Relaxed surfaces of PdAl2Cu5 (P4/mmm)

Miller indices refer to the conventional cell with roughly a = 3.0 Å, c = 11.3 Å. A slab's termination, or an adsorbate's site, needn't be the most stable one. Unless it was free, the lattice is the bulk crystal's, which may come from another functional.

A (110) slab (10 Al, 25 Cu and 5 Pd atoms), relaxed in r2SCAN with the first 8 atoms held:
40
Lattice="4.2279 0 0 0 11.1765 0 0 0 22.7358" pbc="T T F"
Pd 0 0 11.368
Al 2.114 1.569 11.368
Cu 0 2.948 11.368
Cu 2.114 4.276 11.368
Cu 0 5.588 11.368
Cu 2.114 6.901 11.368
Cu 0 8.228 11.368
Al 2.114 9.608 11.368
Al 2.114 1.553 7.036
Al 2.114 9.624 7.036
Pd 0 0 7.165
Cu 0 2.911 7.155
Cu 2.114 4.253 7.212
Cu 0 5.588 7.238
Cu 2.114 6.923 7.212
Cu 0 8.265 7.155
Pd 2.114 0 9.249
Al 0 1.536 9.222
Al 0 9.64 9.222
Cu 2.114 2.905 9.272
Cu 0 4.245 9.268
Cu 2.114 5.588 9.267
Cu 0 6.932 9.268
Cu 2.114 8.272 9.272
Pd 2.114 0 13.487
Al 0 1.536 13.514
Cu 2.114 2.905 13.464
Cu 0 4.245 13.468
Cu 2.114 5.588 13.469
Cu 0 6.932 13.468
Cu 2.114 8.272 13.464
Al 0 9.64 13.514
Cu 2.114 4.253 15.523
Cu 0 5.588 15.497
Cu 2.114 6.923 15.523
Pd 0 0 15.571
Cu 0 2.911 15.581
Cu 0 8.265 15.581
Al 2.114 1.553 15.7
Al 2.114 9.624 15.7

A (104) slab (12 Al, 30 Cu and 6 Pd atoms), relaxed in r2SCAN:
48
Lattice="2.9896 0 0 0 16.3682 0 0 0 24.738" pbc="T T F"
Al 1.495 5.506 7.033
Cu 0 3.459 7.129
Cu 1.495 1.415 7.306
Pd 0 7.637 7.255
Al 1.495 9.753 7.273
Cu 0 15.758 7.385
Cu 0 11.754 7.471
Cu 1.495 13.753 7.474
Al 1.495 3.309 9.126
Cu 0 1.243 9.243
Pd 0 5.455 9.329
Al 1.495 7.609 9.307
Cu 1.495 15.601 9.306
Cu 0 9.641 9.402
Cu 1.495 11.622 9.419
Cu 0 13.595 9.397
Al 1.495 1.105 11.258
Pd 0 3.271 11.326
Cu 0 15.436 11.273
Al 1.495 5.443 11.446
Cu 0 7.489 11.363
Cu 1.495 9.472 11.382
Cu 0 11.452 11.383
Cu 1.495 13.433 11.373
Al 1.495 15.268 13.292
Pd 0 1.072 13.412
Cu 1.495 7.277 13.365
Cu 0 9.259 13.355
Cu 1.495 11.239 13.356
Cu 0 13.221 13.375
Al 1.495 3.237 13.48
Cu 0 5.275 13.465
Cu 0 7.116 15.341
Cu 1.495 9.088 15.319
Cu 0 11.069 15.336
Cu 1.495 5.109 15.432
Al 1.495 13.101 15.431
Pd 0 15.255 15.409
Cu 0 3.099 15.495
Al 1.495 1.033 15.612
Cu 1.495 6.957 17.264
Cu 0 8.956 17.267
Cu 1.495 2.927 17.432
Cu 0 4.952 17.353
Al 1.495 10.958 17.465
Pd 0 13.074 17.483
Cu 0 0.884 17.609
Al 1.495 15.204 17.705

A (103) slab (20 Al, 50 Cu and 10 Pd atoms), relaxed in r2SCAN:
80
Lattice="2.9896 0 0 0 28.6603 0 0 0 25.9383" pbc="T T F"
Cu 0 4.18 7.431
Cu 1.495 2.257 7.722
Cu 1.495 16.605 7.798
Cu 0 0.304 7.952
Al 1.495 12.681 8.01
Cu 0 14.669 7.995
Al 1.495 26.977 7.973
Al 1.495 8.457 8.341
Pd 0 10.592 8.258
Pd 0 24.887 8.254
Al 1.495 22.759 8.384
Cu 0 6.43 8.66
Cu 0 20.756 8.755
Cu 1.495 18.767 9.145
Cu 1.495 4.476 9.273
Cu 0 2.481 9.626
Cu 0 16.82 9.655
Cu 1.495 0.516 9.889
Cu 1.495 14.846 9.939
Cu 0 12.87 10.137
Cu 0 27.196 10.094
Al 1.495 10.833 10.301
Al 1.495 25.165 10.285
Pd 0 8.69 10.611
Pd 0 23.048 10.677
Al 1.495 6.563 10.758
Al 1.495 20.902 10.76
Cu 0 18.894 11.144
Cu 0 4.56 11.239
Cu 1.495 2.587 11.596
Cu 1.495 16.915 11.624
Cu 0 0.623 11.85
Cu 0 14.954 11.89
Cu 1.495 12.983 12.117
Cu 1.495 27.325 12.072
Cu 0 11.016 12.342
Cu 0 25.362 12.318
Al 1.495 8.996 12.703
Al 1.495 23.345 12.765
Pd 0 6.846 12.969
Pd 0 21.176 12.969
Al 1.495 4.695 13.236
Al 1.495 19.007 13.174
Cu 0 2.676 13.597
Cu 0 16.99 13.621
Cu 1.495 0.708 13.821
Cu 1.495 15.027 13.866
Cu 0 27.398 14.048
Cu 0 13.069 14.089
Cu 1.495 11.104 14.343
Cu 1.495 25.437 14.314
Cu 0 9.132 14.699
Cu 0 23.458 14.794
Al 1.495 7.128 15.18
Al 1.495 21.45 15.178
Pd 0 5.002 15.327
Pd 0 19.304 15.261
Al 1.495 2.859 15.637
Al 1.495 17.187 15.654
Cu 0 0.821 15.802
Cu 0 15.156 15.844
Cu 1.495 13.175 16.05
Cu 1.495 27.506 15.999
Cu 0 11.21 16.312
Cu 0 25.531 16.283
Cu 1.495 9.216 16.665
Cu 1.495 23.585 16.793
Cu 0 21.595 17.184
Cu 0 7.261 17.278
Al 1.495 5.235 17.597
Al 1.495 19.593 17.555
Pd 0 3.099 17.681
Pd 0 17.465 17.685
Al 1.495 1.011 17.928
Cu 0 27.683 17.943
Cu 0 13.387 17.987
Al 1.495 15.374 17.965
Cu 1.495 25.747 18.141
Cu 1.495 11.434 18.216
Cu 0 9.511 18.507

A (111) slab (20 Al, 50 Cu and 10 Pd atoms), relaxed in r2SCAN:
80
Lattice="8.4558 0 0 2.114 11.3747 0 0 0 24.6656" pbc="T T F"
Pd 8.476 0.319 7.333
Al 2.125 1.679 7.446
Al 6.389 1.665 7.472
Cu 4.265 2.964 7.665
Cu 8.494 3.001 7.855
Cu 2.175 4.24 8.027
Cu 6.364 4.23 8.034
Cu 4.275 5.553 8.144
Cu 8.492 5.495 8.467
Cu 2.169 6.796 8.497
Cu 6.367 6.815 8.507
Cu 4.255 8.16 8.592
Al 2.124 9.484 8.694
Cu 8.501 8.063 8.823
Al 6.386 9.425 8.782
Pd 4.269 10.953 9.095
Al 4.242 1.043 9.229
Pd 8.46 10.919 9.155
Al 8.461 1.158 9.598
Cu 2.159 2.487 9.83
Cu 6.283 2.483 9.844
Cu 4.217 3.873 9.927
Cu 8.439 3.744 10.185
Cu 2.074 5.104 10.301
Cu 6.347 5.12 10.287
Cu 4.205 6.459 10.395
Cu 8.445 6.426 10.74
Cu 2.106 7.786 10.735
Cu 6.32 7.749 10.795
Al 4.222 9.112 10.923
Al 8.444 9.063 11.095
Pd 6.337 10.595 11.174
Pd 2.116 10.564 11.278
Al 2.114 0.707 11.54
Al 6.345 0.674 11.556
Cu 4.239 2.069 11.599
Cu 8.447 2.049 11.973
Cu 2.13 3.376 12.118
Cu 6.328 3.412 12.104
Cu 4.216 4.752 12.198
Cu 8.468 4.659 12.468
Cu 2.098 6.035 12.547
Cu 6.356 5.998 12.562
Cu 4.236 7.362 12.692
Cu 8.444 7.342 13.066
Al 2.114 8.703 13.125
Al 6.339 8.737 13.11
Pd 4.225 10.221 13.388
Pd 8.461 10.19 13.491
Al 4.24 0.347 13.57
Al 8.462 0.298 13.742
Cu 2.122 1.624 13.931
Cu 6.364 1.661 13.87
Cu 4.239 2.984 13.926
Cu 8.478 2.951 14.271
Cu 2.154 4.306 14.365
Cu 6.336 4.29 14.379
Cu 4.244 5.666 14.48
Cu 8.467 5.537 14.739
Cu 2.069 6.923 14.835
Cu 6.4 6.927 14.821
Al 4.223 8.252 15.067
Al 8.441 8.368 15.437
Pd 6.338 9.866 15.511
Pd 2.073 9.832 15.57
Cu 4.183 1.347 15.842
Al 8.412 11.36 15.883
Al 4.218 11.301 15.971
Cu 8.429 1.25 16.074
Cu 2.059 2.615 16.169
Cu 6.316 2.595 16.158
Cu 4.192 3.915 16.199
Cu 8.408 3.857 16.522
Cu 2.053 5.17 16.639
Cu 6.32 5.18 16.632
Cu 4.189 6.409 16.81
Cu 8.418 6.446 17
Al 2.103 7.731 17.22
Al 6.294 7.746 17.194
Pd 4.208 9.092 17.333
